Relaxed surfaces of Lu2O3 (Pbcn)

Miller indices refer to the conventional cell with roughly a = 8.1 Å, b = 5.6 Å, c = 5.7 Å. A slab's termination, or an adsorbate's site, needn't be the most stable one. Unless it was free, the lattice is the bulk crystal's, which may come from another functional.

A (100) slab (16 Lu and 24 O atoms), relaxed in r2SCAN:
40
Lattice="5.6185 0 0 0 5.7505 0 0 0 29.8858" pbc="T T F"
O 0.58 2.181 7.726
O 5.038 5.056 7.726
Lu 1.271 0.186 8.012
Lu 4.347 3.062 8.012
O 3.057 1.467 8.777
O 2.561 4.342 8.777
Lu 1.469 2.739 9.72
Lu 4.15 5.614 9.72
O 0.628 0.554 10.058
O 4.991 3.43 10.058
O 3.417 0.613 11.681
O 2.202 3.489 11.681
Lu 4.227 2.721 11.985
Lu 1.391 5.596 11.985
O 0.245 1.447 12.909
O 5.373 4.323 12.909
Lu 4.23 0.174 13.839
Lu 1.388 3.05 13.839
O 3.42 2.294 14.132
O 2.199 5.169 14.132
O 0.611 2.294 15.754
O 5.008 5.169 15.754
Lu 1.421 0.174 16.047
Lu 4.197 3.05 16.047
O 3.054 1.447 16.977
O 2.564 4.323 16.977
Lu 1.418 2.721 17.901
Lu 4.201 5.596 17.901
O 0.608 0.613 18.205
O 5.011 3.489 18.205
O 3.437 0.554 19.828
O 2.181 3.43 19.828
Lu 4.278 2.739 20.166
Lu 1.34 5.614 20.166
O 0.248 1.467 21.109
O 5.371 4.342 21.109
Lu 4.08 0.186 21.873
Lu 1.538 3.062 21.873
O 3.389 2.181 22.16
O 2.229 5.056 22.16

A (001) slab (16 Lu and 24 O atoms), relaxed in r2SCAN:
40
Lattice="5.6185 0 0 0 8.1377 0 0 0 26.7411" pbc="T T F"
O 3.449 3.157 8.068
O 0.671 5.234 8.579
O 3.49 6.941 8.702
Lu 4.067 1.172 8.982
Lu 1.529 3.296 8.982
Lu 4.28 4.931 9.143
Lu 1.486 7.07 9.379
O 2.067 1.162 9.533
O 5.252 2.743 10.013
O 5.363 0.043 10.339
O 2.549 4.091 10.614
O 4.974 5.34 11.339
O 2.072 6.935 11.392
Lu 1.213 1.16 11.649
Lu 4.171 3.29 11.921
Lu 4.159 7.281 11.919
Lu 1.343 5.043 12.237
O 3.322 1.315 12.38
O 0.559 2.956 12.714
O 0.158 0.089 13.219
O 2.967 4.158 13.522
O 3.369 7.025 14.027
O 0.513 5.384 14.361
Lu 4.153 0.974 14.504
Lu 1.35 3.213 14.822
Lu 1.362 7.358 14.82
Lu 4.022 5.229 15.093
O 4.882 2.866 15.349
O 2.165 1.272 15.402
O 5.358 0.022 16.127
O 2.554 4.112 16.402
O 2.443 6.811 16.728
O 4.876 5.231 17.208
Lu 4.296 3.001 17.362
Lu 1.471 0.862 17.598
Lu 1.257 5.241 17.759
Lu 4.338 7.365 17.759
O 0.681 2.872 18.039
O 3.48 1.165 18.162
O 0.64 7.226 18.673

A (211) slab (32 Lu and 48 O atoms), relaxed in r2SCAN:
80
Lattice="8.0397 0 0 -0.1867 11.4378 0 0 0 26.6116" pbc="T T F"
O 0.674 3.433 8.022
O 7.118 6.585 8.194
O 1.174 9.152 8.21
O 7.059 0.55 8.397
O 4.627 4.972 8.42
O 3.122 2.022 8.58
Lu 0.942 1.52 8.864
Lu 2.739 4.113 8.881
Lu 7.14 4.545 8.895
Lu 5.161 1.42 9.006
Lu 5.176 6.942 9.067
Lu 0.895 7.257 9.07
Lu 7.357 10.057 9.169
O 5.24 9.243 9.34
Lu 2.935 9.724 9.401
O 3.051 7.368 9.701
O 0.944 5.206 9.935
O 1.295 11.105 9.965
O 6.154 2.879 10.13
O 4.282 0.227 10.461
O 0.015 8.432 10.62
O 6.093 5.871 10.706
O 0.902 2.241 10.928
O 3.201 3.761 10.95
O 6.923 11.013 11.301
O 2.871 9.388 11.511
Lu 2.95 1.585 11.7
Lu 5.162 4.203 11.729
Lu 5.01 10.123 11.766
Lu 7.086 1.695 11.929
Lu 1.212 4.288 11.897
Lu 0.854 10.16 11.919
Lu 3.132 7.286 11.965
Lu 7.176 7.15 12.099
O 5.232 8.075 12.386
O 1.221 6.404 12.54
O 4.946 2.09 12.626
O 7.241 3.86 12.732
O 2.122 0.16 13.144
O 4.147 5.588 13.101
O 2.178 2.948 13.468
O -0.034 8.957 13.511
O 4.912 10.686 13.879
O 7.393 1.017 13.985
O 2.892 8.142 14.071
O 6.92 6.471 14.225
Lu 4.977 7.395 14.513
Lu 0.982 7.26 14.647
Lu 5.254 1.413 14.683
Lu 3.26 4.385 14.693
Lu 2.901 10.257 14.714
Lu 7.143 4.422 14.845
Lu 1.35 1.523 14.911
Lu 6.991 10.342 14.883
O 1.242 5.158 15.101
O 5.23 3.532 15.31
O 3.398 0.867 15.684
O 0.912 10.785 15.662
O 6.059 8.674 15.906
O 4.098 6.113 15.992
O 0.018 2.881 16.151
O 6.186 0.228 16.481
O 2.818 3.44 16.647
O 3.169 9.339 16.677
O 1.062 7.177 16.911
Lu 1.178 4.822 17.21
O 6.912 5.302 17.271
Lu 4.796 4.488 17.443
Lu 3.219 7.289 17.542
Lu 6.977 7.603 17.545
Lu 7.179 1.688 17.606
Lu 3.357 1.587 17.747
Lu 5.013 10 17.716
Lu 1.375 10.433 17.731
O 1.178 1.086 18.031
O 5.281 2.557 18.215
O 7.526 9.574 18.192
O 2.939 5.394 18.401
O 5.035 7.96 18.418
O 3.439 11.112 18.59

A (111) slab (24 Lu and 36 O atoms), relaxed in r2SCAN:
60
Lattice="8.0397 0 0 3.9265 9.076 0 0 0 26.4954" pbc="T T F"
O 5.341 8.363 7.892
Lu 7.685 0.491 8.574
Lu 3.075 0.597 8.56
O 3.251 6.042 8.627
O 1.345 1.761 8.897
O 9.373 8.924 8.87
O 4.102 2.43 9.091
O 8.953 4.664 9.232
Lu 5.053 6.841 9.333
Lu 9.417 6.747 9.411
Lu 2.993 4.124 9.722
Lu 7.121 4.245 10.106
O 7.21 6.645 10.083
O 7.087 2.05 10.157
O 4.082 8.482 10.311
O 5.02 4.869 10.526
O 2.994 0.401 10.685
Lu 5.105 1.415 10.742
Lu 1.135 1.507 11.033
O 10.296 6.157 11.288
O 2.272 3.19 11.711
Lu 7.26 7.778 11.963
O 9.31 8.756 12.084
O 7.384 4.26 12.182
Lu 11.291 7.851 12.182
O 5.065 2.625 12.637
Lu 5.216 4.923 12.725
O 5.331 7.124 12.742
Lu 9.396 4.935 12.81
O 8.174 0.825 12.859
O 8.279 6.65 13.637
Lu 7.056 2.54 13.686
O 3.083 0.351 13.753
Lu 3.197 2.552 13.771
O 3.348 4.85 13.858
O 9.069 3.215 14.314
Lu 9.088 8.7 14.313
O 11.069 7.795 14.412
Lu 5.079 8.773 14.532
O 6.141 4.285 14.784
O 6.157 1.319 15.207
Lu 7.278 5.968 15.462
Lu 3.308 6.06 15.754
O 5.419 7.074 15.81
O 3.393 2.606 15.97
O 8.258 8.069 16.184
O 9.366 5.425 16.338
O 1.203 0.83 16.412
Lu 9.332 3.23 16.389
Lu 5.42 3.352 16.773
Lu 7.036 0.728 17.084
Lu 3.36 0.634 17.162
O 7.5 2.811 17.264
O 4.311 5.045 17.404
O 7.068 5.714 17.599
O 11.007 7.627 17.625
O 5.162 1.433 17.868
Lu 5.338 6.878 17.936
Lu 8.768 6.984 17.921
O 6.998 8.188 18.603
